Relaxed structures from a DFT study of one Rh atom on free-standing monolayer 1H-MoS2 with one S vacancy in the upper face, at 4% biaxial tension

They can include metastable forms and reference structures, such as a clean host or a free molecule. Learned potentials proposed many of the starting structures, and made any amorphous part.

A slab (Mo27RhS53, net moment 3 μB), relaxed in r2SCAN+rVV10:
81
Lattice="14.8468 8.5718 0 -14.8468 8.5718 0 0 0 17" pbc="T T F"
S -1.661 2.881 6.893
S 1.659 2.878 6.886
S 4.942 2.857 6.928
S -6.609 5.712 6.938
S -3.312 5.719 6.931
S -0.004 5.736 6.918
S 3.295 5.726 6.925
S 6.583 5.713 6.929
S 9.869 5.697 6.919
S -14.837 8.565 6.912
S -11.544 8.579 6.894
S -8.259 8.567 6.933
S -4.963 8.566 6.935
S -1.661 8.576 6.929
S 1.645 8.583 6.929
S 4.94 8.578 6.936
S 8.231 8.572 6.931
S 11.514 8.561 6.896
S -6.616 11.418 6.93
S -3.316 11.417 6.924
S -0.009 11.427 6.927
S 3.293 11.433 6.932
S 6.59 11.431 6.937
S 9.89 11.427 6.934
S -1.672 14.261 6.887
S 1.643 14.274 6.892
S 4.938 14.288 6.932
Mo 1.66 0.98 8.392
Mo -3.297 3.809 8.44
Mo 0.003 3.815 8.418
Mo 3.291 3.816 8.438
Mo 6.587 3.808 8.448
Mo -1.657 6.671 8.444
Mo 1.645 6.676 8.442
Mo 8.234 6.663 8.444
Mo -9.912 9.524 8.443
Mo -3.312 9.522 8.45
Mo -0.01 9.527 8.447
Mo 9.893 9.514 8.44
Mo 13.193 9.522 8.375
Mo -4.965 12.371 8.443
Mo -1.665 12.376 8.437
Mo 1.637 12.387 8.442
Mo -3.311 15.225 8.418
Mo -0.022 15.21 8.39
Mo 3.272 15.25 8.433
Mo -8.262 6.666 8.453
Mo -4.959 6.664 8.454
Mo 4.939 6.67 8.45
Mo -6.614 9.518 8.453
Mo 3.291 9.532 8.453
Mo 6.59 9.526 8.454
Mo 4.937 12.386 8.453
Mo 8.242 12.379 8.455
S -1.608 2.822 9.926
S 1.622 2.83 9.938
S -0.003 5.712 9.949
S 11.591 8.545 9.927
S -11.612 8.581 9.944
S -4.955 14.28 9.948
S -1.645 14.315 9.936
S 1.606 14.332 9.942
S 4.934 2.857 9.961
S -6.61 5.712 9.973
S -3.299 5.709 9.964
S 3.287 5.715 9.963
S 6.588 5.713 9.967
S -8.269 8.57 9.97
S -4.96 8.569 9.971
S -1.658 8.572 9.966
S 1.64 8.576 9.967
S 4.939 8.575 9.971
S 8.246 8.567 9.965
S -6.612 11.425 9.967
S -3.31 11.43 9.963
S -0.012 11.434 9.96
S 3.284 11.441 9.969
S 6.589 11.432 9.973
S 9.903 11.421 9.962
S 4.922 14.297 9.962
Rh 14.741 8.612 10.114

A slab (Mo27RhS53, net moment 3 μB), relaxed in r2SCAN+rVV10:
81
Lattice="14.8468 8.5718 0 -14.8468 8.5718 0 0 0 17" pbc="T T F"
S -4.949 2.88 6.936
S -1.656 2.905 6.908
S 1.654 2.905 6.908
S 4.947 2.88 6.936
S -9.894 5.728 6.931
S -6.598 5.735 6.939
S -3.305 5.748 6.937
S 3.303 5.748 6.937
S 6.596 5.735 6.939
S 9.891 5.728 6.93
S -0.001 5.764 6.935
S -11.532 8.587 6.893
S -8.247 8.591 6.937
S -4.953 8.596 6.943
S -1.654 8.603 6.942
S 1.652 8.603 6.942
S 4.951 8.596 6.943
S 8.245 8.591 6.937
S 11.53 8.587 6.894
S -6.604 11.447 6.939
S -3.305 11.447 6.938
S -0.001 11.447 6.94
S 3.303 11.447 6.939
S 6.601 11.447 6.94
S -1.651 14.283 6.902
S 1.649 14.283 6.902
S -0.001 17.141 6.927
Mo -1.669 0.978 8.394
Mo 1.668 0.979 8.394
Mo -3.298 3.837 8.448
Mo -0.001 3.844 8.433
Mo 3.296 3.837 8.447
Mo -11.561 6.684 8.434
Mo 11.558 6.683 8.433
Mo -9.904 9.541 8.445
Mo 9.902 9.541 8.445
Mo -0.001 15.227 8.408
Mo -6.597 3.83 8.457
Mo 6.595 3.83 8.457
Mo -8.251 6.686 8.454
Mo -4.952 6.69 8.46
Mo -1.655 6.698 8.456
Mo 1.653 6.698 8.456
Mo 4.95 6.69 8.459
Mo 8.249 6.686 8.453
Mo -6.605 9.545 8.46
Mo -3.304 9.55 8.462
Mo -0.001 9.549 8.461
Mo 3.302 9.55 8.462
Mo 6.602 9.545 8.46
Mo -4.953 12.4 8.455
Mo -1.653 12.402 8.452
Mo 1.651 12.402 8.452
Mo 4.951 12.401 8.455
S -1.623 2.849 9.943
S 1.622 2.849 9.943
S -11.598 8.581 9.942
S 11.596 8.58 9.942
S -4.943 2.873 9.967
S 4.941 2.873 9.967
S -9.91 5.739 9.963
S -6.603 5.735 9.975
S -3.3 5.735 9.974
S -0.001 5.74 9.961
S 3.298 5.735 9.973
S 6.601 5.735 9.975
S 9.908 5.738 9.962
S -8.261 8.59 9.972
S -4.955 8.595 9.979
S -1.653 8.598 9.979
S 1.651 8.598 9.979
S 4.952 8.595 9.979
S 8.259 8.59 9.972
S -6.603 11.451 9.976
S -3.302 11.457 9.977
S -0.001 11.456 9.974
S 3.3 11.457 9.977
S 6.601 11.451 9.977
S -1.628 14.343 9.952
S 1.626 14.343 9.952
Rh -0.003 0.134 10.107

A slab (Mo27RhS53, net moment 3 μB), relaxed in r2SCAN+rVV10:
81
Lattice="14.8468 8.5718 0 -14.8468 8.5718 0 0 0 17" pbc="T T F"
Rh -1.707 0.984 6.385
S -1.62 2.982 7.446
S 11.454 8.483 7.447
S 1.688 2.874 7.528
S -11.541 8.605 7.523
S -1.646 14.244 7.527
S 1.624 14.263 7.523
S -0.029 0.016 7.645
S -4.945 2.854 7.551
S -9.906 5.719 7.552
S -6.597 5.718 7.56
S -3.298 5.736 7.559
S 0.022 5.737 7.562
S 3.312 5.72 7.574
S 6.599 5.708 7.575
S -8.244 8.574 7.564
S -4.948 8.574 7.574
S -1.644 8.573 7.575
S 1.657 8.575 7.575
S 4.946 8.568 7.574
S 8.229 8.558 7.559
S -9.884 11.432 7.573
S -6.598 11.42 7.575
S -3.298 11.414 7.574
S 0.003 11.415 7.573
S 3.299 11.423 7.564
S 6.596 11.425 7.56
S -4.958 14.255 7.562
Mo -1.684 0.971 9.028
Mo 1.671 0.983 9.026
Mo -11.584 6.687 9.042
Mo -0.017 15.204 9.025
Mo -6.596 3.807 9.068
Mo -3.295 3.822 9.061
Mo 0.04 3.809 9.053
Mo 3.312 3.81 9.086
Mo -8.254 6.669 9.074
Mo -4.947 6.668 9.085
Mo -1.643 6.667 9.084
Mo 1.662 6.672 9.091
Mo 4.954 6.666 9.096
Mo 8.251 6.66 9.084
Mo -9.899 9.521 9.08
Mo -6.601 9.519 9.093
Mo -3.296 9.519 9.095
Mo 0.006 9.52 9.095
Mo 3.302 9.528 9.093
Mo 6.597 9.521 9.085
Mo 9.888 9.513 9.061
Mo -8.242 12.377 9.095
Mo -4.948 12.367 9.092
Mo -1.645 12.369 9.085
Mo 1.651 12.383 9.08
Mo 4.944 12.385 9.074
Mo -3.28 15.203 9.053
S -1.612 2.821 10.536
S 11.597 8.556 10.536
S -4.936 2.849 10.574
S 1.637 2.816 10.581
S -9.929 5.732 10.573
S -6.604 5.708 10.593
S -3.294 5.709 10.597
S 0.012 5.7 10.595
S 3.305 5.71 10.612
S 6.608 5.713 10.611
S -11.605 8.57 10.568
S -8.258 8.561 10.603
S -4.95 8.565 10.611
S -1.644 8.564 10.611
S 1.658 8.573 10.614
S 4.954 8.575 10.611
S 8.255 8.569 10.598
S -9.895 11.42 10.607
S -6.596 11.42 10.615
S -3.293 11.425 10.612
S 0.008 11.43 10.607
S 3.303 11.442 10.603
S 6.601 11.436 10.593
S -4.932 14.282 10.595
S -1.621 14.317 10.581
S 1.622 14.336 10.568

A slab (Mo27RhS53, net moment 3 μB), relaxed in r2SCAN+rVV10:
81
Lattice="14.8468 8.5718 0 -14.8468 8.5718 0 0 0 17" pbc="T T F"
Rh 13.327 7.696 6.649
S 11.376 8.692 7.137
S -1.657 14.064 7.121
S -1.703 2.967 7.216
S 1.707 2.976 7.219
S 9.855 5.691 7.225
S -11.423 8.55 7.229
S 1.738 14.186 7.213
S -4.999 2.9 7.307
S 4.971 2.875 7.281
S -6.604 5.718 7.303
S -3.321 5.746 7.295
S -0.003 5.739 7.294
S 6.584 5.721 7.269
S 3.314 5.766 7.279
S -8.204 8.56 7.278
S -4.951 8.554 7.295
S -1.651 8.556 7.298
S 1.653 8.566 7.3
S 4.941 8.583 7.298
S 8.189 8.592 7.273
S -6.607 11.414 7.267
S -3.327 11.357 7.264
S 0.01 11.363 7.298
S 3.319 11.395 7.295
S 6.589 11.436 7.305
S 4.974 14.269 7.295
S -14.762 8.605 7.798
Mo -0.005 14.99 8.633
Mo -1.813 1.09 8.673
Mo 1.909 1.122 8.709
Mo -3.327 15.219 8.68
Mo -6.623 3.828 8.829
Mo -0.002 3.814 8.775
Mo 6.611 3.82 8.788
Mo -3.32 3.857 8.811
Mo 3.316 3.877 8.792
Mo -11.528 6.662 8.779
Mo -8.236 6.672 8.816
Mo -4.96 6.67 8.827
Mo -1.663 6.671 8.818
Mo 1.661 6.675 8.814
Mo 4.956 6.681 8.809
Mo 8.228 6.67 8.771
Mo -9.837 9.515 8.79
Mo -6.588 9.523 8.807
Mo -3.311 9.499 8.814
Mo 0.001 9.493 8.82
Mo 3.299 9.514 8.826
Mo 6.58 9.529 8.819
Mo 9.816 9.543 8.806
Mo -1.692 12.291 8.793
Mo 1.679 12.341 8.802
Mo -4.96 12.359 8.768
Mo 4.948 12.37 8.822
S 11.545 8.56 10.205
S -4.939 14.291 10.249
S -1.674 14.267 10.211
S -4.967 2.871 10.328
S -1.658 2.855 10.303
S 1.676 2.9 10.306
S 4.966 2.872 10.297
S -9.907 5.721 10.318
S -3.31 5.73 10.346
S -0.002 5.699 10.311
S 3.318 5.741 10.335
S 6.614 5.718 10.313
S -11.504 8.592 10.297
S -8.222 8.578 10.332
S -4.957 8.572 10.341
S -1.656 8.56 10.343
S 1.649 8.559 10.347
S 4.948 8.57 10.343
S 8.22 8.555 10.324
S -6.592 11.441 10.311
S -3.335 11.404 10.319
S -0.004 11.408 10.316
S 3.302 11.415 10.344
S 6.585 11.43 10.349
S 1.627 14.284 10.287
S -6.611 5.724 10.351

A slab (Mo27RhS53, net moment 3 μB), relaxed in r2SCAN+rVV10:
81
Lattice="14.8468 8.5718 0 -14.8468 8.5718 0 0 0 17" pbc="T T F"
Rh 0.001 1.754 6.649
S 1.839 2.947 7.137
S -1.839 2.974 7.122
S 0 5.764 7.225
S 11.416 8.547 7.213
S -11.427 8.563 7.216
S -1.733 14.19 7.228
S 1.724 14.179 7.218
S -9.876 5.706 7.294
S -6.613 5.724 7.298
S 6.608 5.72 7.304
S 9.869 5.703 7.295
S -3.349 5.774 7.264
S 3.345 5.757 7.272
S -8.211 8.575 7.295
S -4.964 8.583 7.294
S -1.66 8.587 7.266
S 1.661 8.582 7.268
S 4.961 8.574 7.297
S 8.207 8.572 7.294
S -6.595 11.433 7.303
S -3.333 11.398 7.277
S 0.003 11.402 7.28
S 3.335 11.392 7.278
S 6.59 11.43 7.3
S -9.838 11.452 7.307
S 9.834 11.454 7.298
S -0.014 17.054 7.798
Mo -1.864 1.08 8.635
Mo -0.005 3.845 8.681
Mo -12.996 9.598 8.672
Mo 0.015 14.929 8.708
Mo -6.628 3.825 8.82
Mo -3.358 3.891 8.794
Mo 3.355 3.873 8.806
Mo -11.543 6.668 8.775
Mo -8.239 6.677 8.818
Mo -4.966 6.69 8.813
Mo -1.665 6.689 8.768
Mo 1.662 6.684 8.771
Mo 4.961 6.681 8.818
Mo 8.237 6.675 8.821
Mo -9.848 9.519 8.811
Mo -6.591 9.533 8.826
Mo -3.307 9.517 8.806
Mo 0.001 9.509 8.788
Mo 3.307 9.513 8.809
Mo 6.589 9.53 8.826
Mo 9.846 9.52 8.802
Mo -1.69 12.335 8.789
Mo 1.698 12.334 8.792
Mo -8.222 12.394 8.828
Mo -4.952 12.37 8.815
Mo 4.949 12.368 8.813
Mo -3.315 15.226 8.779
S -1.655 2.888 10.211
S 1.639 2.866 10.205
S -0.003 5.705 10.249
S -4.967 2.872 10.316
S 4.968 2.867 10.328
S -9.911 5.724 10.31
S -6.607 5.727 10.342
S 3.297 5.748 10.323
S 6.604 5.726 10.348
S 9.906 5.72 10.317
S -3.304 5.758 10.318
S -11.547 8.581 10.303
S -8.231 8.574 10.345
S -4.947 8.579 10.34
S -1.644 8.562 10.31
S 1.643 8.559 10.312
S 4.946 8.574 10.342
S 8.233 8.577 10.344
S 11.555 8.594 10.287
S -3.308 11.404 10.331
S 0.002 11.408 10.296
S 3.312 11.4 10.334
S 6.586 11.437 10.346
S -1.656 14.239 10.297
S 1.672 14.243 10.306
S -6.586 11.435 10.351

A slab (Mo27RhS53, net moment 3 μB), relaxed in r2SCAN+rVV10:
81
Lattice="14.8468 8.5718 0 -14.8468 8.5718 0 0 0 17" pbc="T T F"
S -1.669 2.879 6.886
S 1.65 2.881 6.894
S 4.944 2.855 6.933
S -6.596 5.713 6.928
S -3.308 5.725 6.924
S -0.008 5.737 6.918
S 3.301 5.719 6.931
S 6.598 5.711 6.937
S 9.898 5.715 6.932
S -11.527 8.56 6.894
S -8.244 8.571 6.931
S -4.953 8.578 6.935
S -1.657 8.583 6.929
S 1.649 8.576 6.928
S 4.952 8.566 6.935
S 8.247 8.566 6.932
S 11.533 8.577 6.893
S 14.827 8.561 6.913
S -6.603 11.431 6.937
S -3.305 11.432 6.932
S -0.003 11.426 6.927
S 3.304 11.417 6.924
S 6.604 11.418 6.929
S 9.893 11.428 6.927
S -1.653 14.272 6.893
S 1.658 14.259 6.886
S 4.964 14.269 6.918
Mo 1.641 0.948 8.376
Mo -1.671 0.979 8.391
Mo -3.304 3.816 8.437
Mo -0.015 3.816 8.418
Mo 3.286 3.809 8.439
Mo -8.247 6.662 8.443
Mo -4.952 6.669 8.449
Mo -1.658 6.676 8.442
Mo 1.646 6.671 8.443
Mo 11.564 6.677 8.434
Mo -9.906 9.513 8.439
Mo -0.003 9.526 8.447
Mo 3.3 9.521 8.449
Mo 9.901 9.523 8.442
Mo -1.649 12.385 8.442
Mo 1.653 12.375 8.437
Mo 4.952 12.37 8.442
Mo 8.248 12.379 8.447
Mo 0.012 15.207 8.391
Mo 3.297 15.224 8.418
Mo 6.593 3.807 8.455
Mo 4.947 6.663 8.454
Mo 8.25 6.665 8.453
Mo -6.603 9.525 8.454
Mo -3.303 9.531 8.452
Mo 6.602 9.518 8.453
Mo -4.949 12.385 8.453
S -1.635 2.83 9.937
S 1.596 2.823 9.926
S -0.009 5.712 9.948
S -11.604 8.543 9.926
S 11.601 8.58 9.943
S -1.617 14.329 9.943
S 1.633 14.314 9.937
S 4.942 14.28 9.948
S 4.932 2.848 9.962
S -4.946 2.857 9.96
S -6.601 5.712 9.965
S -3.3 5.715 9.962
S 3.288 5.709 9.964
S 6.598 5.712 9.972
S 9.914 5.724 9.962
S -8.259 8.565 9.964
S -4.952 8.574 9.97
S -1.653 8.576 9.966
S 1.647 8.572 9.965
S 4.949 8.569 9.97
S 8.258 8.57 9.97
S -6.602 11.431 9.972
S -3.297 11.439 9.969
S 0 11.433 9.96
S 3.299 11.429 9.962
S 6.6 11.425 9.967
Rh 0.089 0.051 10.114

A slab (Mo27RhS53, net moment 3 μB), relaxed in r2SCAN+rVV10:
81
Lattice="14.8468 8.5718 0 -14.8468 8.5718 0 0 0 17" pbc="T T F"
S 0.558 16.699 6.799
S 1.672 2.936 6.912
S -1.817 3.278 6.9
S -11.214 8.47 6.934
S -0.012 5.893 7.039
S 1.841 14.058 6.999
S -1.694 14.267 7.036
Rh -0.346 1.505 7.145
S -6.585 5.721 7.148
S 3.299 5.731 7.089
S 6.572 5.704 7.122
S 9.843 5.706 7.122
S -3.371 5.833 7.124
S 4.919 8.547 7.143
S 8.13 8.55 7.134
S -8.14 8.558 7.12
S -4.939 8.615 7.146
S -1.667 8.627 7.128
S 1.647 8.598 7.128
S 11.296 8.569 7.064
S -9.854 11.428 7.079
S -6.592 11.434 7.129
S -3.316 11.441 7.121
S 0.001 11.415 7.124
S 3.348 11.352 7.133
S 9.801 11.45 7.149
S 5.059 14.207 7.106
S 6.588 11.396 7.153
Mo -12.885 9.342 8.29
Mo -0.044 3.965 8.436
Mo 0.175 15.019 8.394
Mo 3.296 3.788 8.549
Mo 12.721 9.748 8.541
Mo -3.392 3.924 8.628
Mo 4.921 6.64 8.645
Mo -1.669 6.728 8.632
Mo 1.639 6.683 8.617
Mo 11.503 6.7 8.587
Mo -9.809 9.5 8.594
Mo 1.71 12.313 8.631
Mo -8.254 12.376 8.632
Mo -4.96 12.39 8.646
Mo -1.662 12.404 8.61
Mo 3.401 15.178 8.554
Mo -8.209 6.661 8.653
Mo -4.969 6.727 8.674
Mo 8.192 6.655 8.652
Mo -6.571 9.548 8.665
Mo -0.007 9.536 8.651
Mo 3.294 9.492 8.67
Mo 6.54 9.496 8.679
Mo 9.741 9.502 8.66
Mo -3.298 9.563 8.664
Mo 4.966 12.338 8.663
Mo 8.207 12.39 8.675
S 1.582 2.697 9.88
S -11.509 8.52 10.042
S -1.557 14.386 10.029
S 4.912 2.843 10.106
S -1.7 2.989 10.065
S 3.258 5.645 10.122
S -0.011 5.714 10.106
S 9.898 5.728 10.136
S -0.007 11.453 10.145
S 1.714 14.28 10.075
S 4.973 14.271 10.147
S -6.602 5.73 10.195
S 6.563 5.686 10.169
S -3.326 5.783 10.174
S 4.907 8.519 10.195
S 8.154 8.534 10.201
S -8.219 8.577 10.168
S -4.938 8.622 10.199
S -1.651 8.602 10.177
S 1.629 8.555 10.171
S 11.409 8.556 10.164
S 3.314 11.392 10.19
S 6.578 11.408 10.201
S 9.848 11.446 10.169
S -6.606 11.453 10.174
S -3.287 11.48 10.165

A slab (Mo27RhS53, net moment 3 μB), relaxed in r2SCAN+rVV10:
81
Lattice="14.8468 8.5718 0 -14.8468 8.5718 0 0 0 17" pbc="T T F"
S -1.752 3.574 6.724
S 1.714 2.938 6.932
S 0.233 16.773 6.941
S -11.395 8.498 7.012
Rh -0.458 1.803 7.073
S 3.31 5.77 7.138
S 0.024 6.001 7.068
S 11.499 8.442 7.118
S -9.862 11.425 7.126
S 9.868 11.428 7.114
S -6.605 5.724 7.182
S 6.592 5.709 7.171
S -3.369 5.887 7.151
S 8.229 8.548 7.163
S -8.209 8.554 7.172
S -4.963 8.611 7.214
S 1.665 8.647 7.207
S 4.947 8.582 7.188
S -1.666 8.663 7.21
S -6.604 11.412 7.194
S -3.315 11.417 7.227
S -0.002 11.42 7.233
S 3.31 11.413 7.209
S 6.591 11.415 7.176
S -4.989 14.222 7.18
S -1.672 14.176 7.172
S 1.662 14.16 7.151
S 4.971 14.245 7.166
Mo -0.015 4.059 8.417
Mo -13.061 9.406 8.39
Mo 3.298 3.814 8.584
Mo -3.344 3.903 8.553
Mo 13.185 9.159 8.578
Mo -9.89 9.502 8.641
Mo 9.91 9.499 8.639
Mo -0.006 15.136 8.629
Mo 3.296 15.214 8.635
Mo 6.584 3.8 8.684
Mo 8.237 6.647 8.695
Mo -8.253 6.657 8.696
Mo -4.98 6.711 8.718
Mo 1.659 6.727 8.681
Mo 4.948 6.668 8.686
Mo -1.654 6.752 8.679
Mo -6.614 9.526 8.726
Mo 0.003 9.548 8.75
Mo 3.321 9.535 8.734
Mo 6.604 9.515 8.697
Mo 1.665 12.349 8.739
Mo -4.978 12.359 8.731
Mo 4.96 12.368 8.711
Mo 8.25 12.37 8.673
Mo -3.333 15.161 8.685
Mo -3.321 9.544 8.753
Mo -1.661 12.353 8.75
S -1.616 2.77 9.842
S 1.546 2.789 9.905
S -4.895 2.862 10.136
S -11.617 8.563 10.1
S 4.888 2.846 10.153
S -6.613 5.694 10.216
S -3.297 5.71 10.174
S -0.007 5.739 10.155
S 3.284 5.671 10.165
S 6.581 5.703 10.209
S 11.528 8.496 10.205
S -8.285 8.564 10.211
S 1.67 8.579 10.249
S 4.971 8.554 10.229
S 8.275 8.573 10.188
S -6.646 11.426 10.24
S 6.624 11.419 10.216
S -4.98 14.264 10.231
S -1.641 14.309 10.218
S 1.635 14.325 10.193
S 4.925 14.293 10.2
S -4.978 8.581 10.264
S -1.659 8.589 10.257
S -3.328 11.434 10.274
S 0.007 11.429 10.276
S 3.331 11.43 10.259

A slab (Mo27RhS53, net moment 3 μB), relaxed in r2SCAN+rVV10:
81
Lattice="14.8468 8.5718 0 -14.8468 8.5718 0 0 0 17" pbc="T T F"
S -11.451 8.59 6.945
S -5.236 14.111 6.945
S 1.853 14.212 6.867
S -4.874 2.822 7.032
S 4.946 2.857 7.004
S 1.715 3.007 6.974
S -1.531 3.085 7.03
S -9.806 5.712 6.99
S -6.533 5.703 7.02
S 6.484 5.685 7.009
S -3.265 5.778 7.033
S 3.285 5.791 7
S 0.035 5.946 6.972
S 11.289 8.308 6.966
S -14.672 8.503 7.004
S -8.216 8.54 7.007
S 8.164 8.531 7.023
S -4.932 8.581 7.029
S 4.936 8.598 7.005
S -1.653 8.666 7.019
S 1.658 8.69 7.003
S -6.665 11.351 7.017
S 3.366 11.44 6.988
S 6.652 11.436 7.012
S -3.315 11.455 7.027
S -0.019 11.506 7.004
S -1.75 14.387 7.031
Mo 1.783 1.044 8.419
Mo 0.279 15.055 8.4
Mo -6.535 3.798 8.534
Mo 6.549 3.78 8.535
Mo -3.229 3.876 8.534
Mo 3.327 3.88 8.518
Mo 0.087 4.123 8.516
Mo 11.093 6.425 8.534
Mo -8.193 6.65 8.531
Mo 8.099 6.587 8.54
Mo -11.469 6.665 8.484
Mo 4.9 6.7 8.534
Mo -1.617 6.784 8.542
Mo 1.664 6.805 8.526
Mo 13.056 8 8.52
Mo -9.865 9.512 8.515
Mo -6.611 9.482 8.545
Mo 6.571 9.53 8.532
Mo 9.817 9.459 8.529
Mo -3.303 9.57 8.549
Mo 0.003 9.621 8.531
Mo 3.321 9.579 8.526
Mo -5.054 12.303 8.542
Mo 1.715 12.392 8.493
Mo 5.004 12.396 8.519
Mo -1.676 12.451 8.528
Rh -0.773 1.552 8.561
Mo -4.915 6.69 8.55
S -4.877 2.817 10.034
S 4.927 2.845 10.045
S 1.687 2.925 9.998
S -9.847 5.722 10.034
S 8.166 8.539 10.045
S -11.56 8.594 9.996
S 6.64 11.442 10.045
S 0.003 11.529 10.029
S 3.346 11.466 10.039
S 1.774 14.281 10.036
S -1.629 14.526 9.972
S -1.475 3.099 10.087
S -6.548 5.698 10.058
S 6.478 5.684 10.066
S -3.255 5.766 10.061
S 3.273 5.776 10.052
S 0.05 5.927 10.081
S 11.292 8.322 10.091
S -8.247 8.537 10.06
S -4.937 8.582 10.07
S 4.931 8.604 10.058
S -1.638 8.669 10.065
S 1.662 8.69 10.053
S -6.672 11.355 10.069
S -3.305 11.475 10.057
S -5.228 14.115 10.133
